Relaxed crystal structures

MgNiFe2Mo2O8 (C2/m), relaxed in r2SCAN+U:
{"group": "C2/m", "cell": {"a": 10.466, "b": 6.156, "c": 5.98, "beta": 125.58}, "sites": [["Ni", "2a", 0, 0, 0], ["Mg", "2c", 0, 0, 0.5], ["Mo", "4f", 0.25, 0.25, 0.5], ["Fe", "4i", 0.6182, 0, 0.8688], ["O", "8j", 0.4971, 0.7389, 0.748], ["O", "4i", 0.2478, 0, 0.2547], ["O", "4i", 0.2454, 0, 0.7362]]}

LiFe3Mo2O8 (C2/m), relaxed in r2SCAN+U:
{"group": "C2/m", "cell": {"a": 10.374, "b": 5.963, "c": 6.06, "beta": 124.24}, "sites": [["Fe", "2a", 0, 0, 0], ["Li", "2c", 0, 0, 0.5], ["Mo", "4f", 0.25, 0.25, 0.5], ["Fe", "4i", 0.6205, 0, 0.8814], ["O", "8j", 0.4953, 0.7392, 0.7588], ["O", "4i", 0.2411, 0, 0.2397], ["O", "4i", 0.247, 0, 0.7425]]}

MgCoFe2Mo2O8 (C2/m), relaxed in r2SCAN+U:
{"group": "C2/m", "cell": {"a": 10.494, "b": 6.162, "c": 5.986, "beta": 125.37}, "sites": [["Co", "2a", 0, 0, 0], ["Mg", "2c", 0, 0, 0.5], ["Mo", "4f", 0.25, 0.25, 0.5], ["Fe", "4i", 0.6172, 0, 0.8677], ["O", "8j", 0.4962, 0.7394, 0.7468], ["O", "4i", 0.252, 0, 0.2603], ["O", "4i", 0.2453, 0, 0.7368]]}

Mg3MnFe4Mo4O16 (C2/m), relaxed in r2SCAN+U:
{"group": "C2/m", "cell": {"a": 10.571, "b": 5.983, "c": 12.208, "beta": 124.89}, "sites": [["Mn", "2a", 0, 0, 0], ["Mg", "2c", 0, 0, 0.5], ["Mg", "4i", -0.0004, 0, 0.2513], ["Mo", "4e", 0.25, 0.25, 0], ["Mo", "4f", 0.25, 0.25, 0.5], ["Fe", "4i", 0.6178, 0, 0.6829], ["Fe", "4i", 0.6217, 0, 0.1877], ["O", "8j", 0.4942, 0.7425, 0.1246], ["O", "8j", 0.4933, 0.7388, 0.6211], ["O", "4i", 0.2511, 0, 0.1252], ["O", "4i", 0.243, 0, 0.6203], ["O", "4i", 0.2438, 0, 0.873], ["O", "4i", 0.2434, 0, 0.3724]]}

MnScMoO4 (Imma), relaxed in r2SCAN+U:
{"group": "Imma", "cell": {"a": 6.317, "b": 6.164, "c": 8.925}, "sites": [["Mo", "4a", 0, 0, 0], ["Sc", "4d", 0.25, 0.25, 0.75], ["Mn", "4e", 0, 0.25, 0.3751], ["O", "8h", 0, 0.9777, 0.2396], ["O", "8i", 0.2355, 0.25, 0.9867]]}

Mg3Fe5Mo4O16 (P-1), relaxed in r2SCAN+U:
{"group": "P-1", "cell": {"a": 6.04, "b": 6.054, "c": 10.508, "alpha": 90.47, "beta": 106.13, "gamma": 119.6}, "sites": [["Mg", "1a", 0, 0, 0], ["Mg", "2i", 0.0043, 0.7539, 0.7507], ["Fe", "1g", 0, 0.5, 0.5], ["Fe", "2i", 0.375, 0.9297, 0.313], ["Fe", "2i", 0.3849, 0.4347, 0.8181], ["Mo", "1b", 0, 0, 0.5], ["Mo", "1c", 0, 0.5, 0], ["Mo", "1d", 0.5, 0, 0], ["Mo", "1h", 0.5, 0.5, 0.5], ["O", "2i", 0.2315, 0.3654, 0.1217], ["O", "2i", 0.234, 0.6065, 0.3759], ["O", "2i", 0.241, 0.1286, 0.373], ["O", "2i", 0.2447, 0.8717, 0.1192], ["O", "2i", 0.2449, 0.8797, 0.625], ["O", "2i", 0.2456, 0.1123, 0.8793], ["O", "2i", 0.2484, 0.3686, 0.6252], ["O", "2i", 0.2482, 0.6321, 0.8771]]}

Mg3MnFe4Mo4O16 (Cm), relaxed in r2SCAN+U:
{"group": "Cm", "cell": {"a": 10.536, "b": 6.102, "c": 12.126, "beta": 125.13}, "sites": [["Fe", "2a", 0, 0, 0], ["Mg", "2a", -0.0001, 0, 0.498], ["Mg", "2a", -0.0011, 0, 0.247], ["Mg", "2a", -0.0015, 0, 0.7461], ["Mo", "4b", 0.2486, 0.2505, -0.0042], ["Mo", "4b", 0.2509, 0.2499, 0.499], ["Fe", "2a", 0.6173, 0, 0.6791], ["Fe", "2a", 0.3821, 0, 0.3155], ["Mn", "2a", 0.6221, 0, 0.1849], ["Fe", "2a", 0.3775, 0, 0.812], ["O", "4b", 0.4901, 0.7235, 0.1125], ["O", "4b", 0.4999, 0.2656, 0.8751], ["O", "4b", 0.4949, 0.741, 0.6214], ["O", "4b", 0.5059, 0.2588, 0.3754], ["O", "2a", 0.2412, 0, 0.1175], ["O", "2a", 0.7559, 0, 0.8754], ["O", "2a", 0.2452, 0, 0.6191], ["O", "2a", 0.763, 0, 0.3897], ["O", "2a", 0.2403, 0, 0.8679], ["O", "2a", 0.7619, 0, 0.1198], ["O", "2a", 0.2476, 0, 0.3759], ["O", "2a", 0.7534, 0, 0.6213]]}

Mg3MnFe4Mo4O16 (P2), relaxed in r2SCAN+U:
{"group": "P2", "cell": {"a": 6.054, "b": 6.093, "c": 8.571, "beta": 90.04}, "sites": [["Mo", "1a", 0, 0.243, 0], ["Mo", "1b", 0, 0.7428, 0.5], ["Mo", "2e", 0.7524, -0.0091, 0.2514], ["Mn", "1c", 0.5, 0.2469, 0], ["Mg", "1d", 0.5, 0.7392, 0.5], ["Mg", "2e", 0.7455, 0.493, 0.2513], ["Fe", "2e", 0.2569, 0.2513, 0.3783], ["Fe", "2e", 0.7441, 0.7349, 0.8742], ["O", "2e", 0.9932, 0.2469, 0.2504], ["O", "2e", 0.0074, 0.7377, 0.7492], ["O", "2e", 0.7432, 0.9886, 0.4975], ["O", "2e", 0.2517, -0.0103, 0.9966], ["O", "2e", 0.5126, 0.2427, 0.2497], ["O", "2e", 0.4873, 0.742, 0.7443], ["O", "2e", 0.7491, 0.5075, 0.4939], ["O", "2e", 0.2433, 0.4852, 0.9919]]}
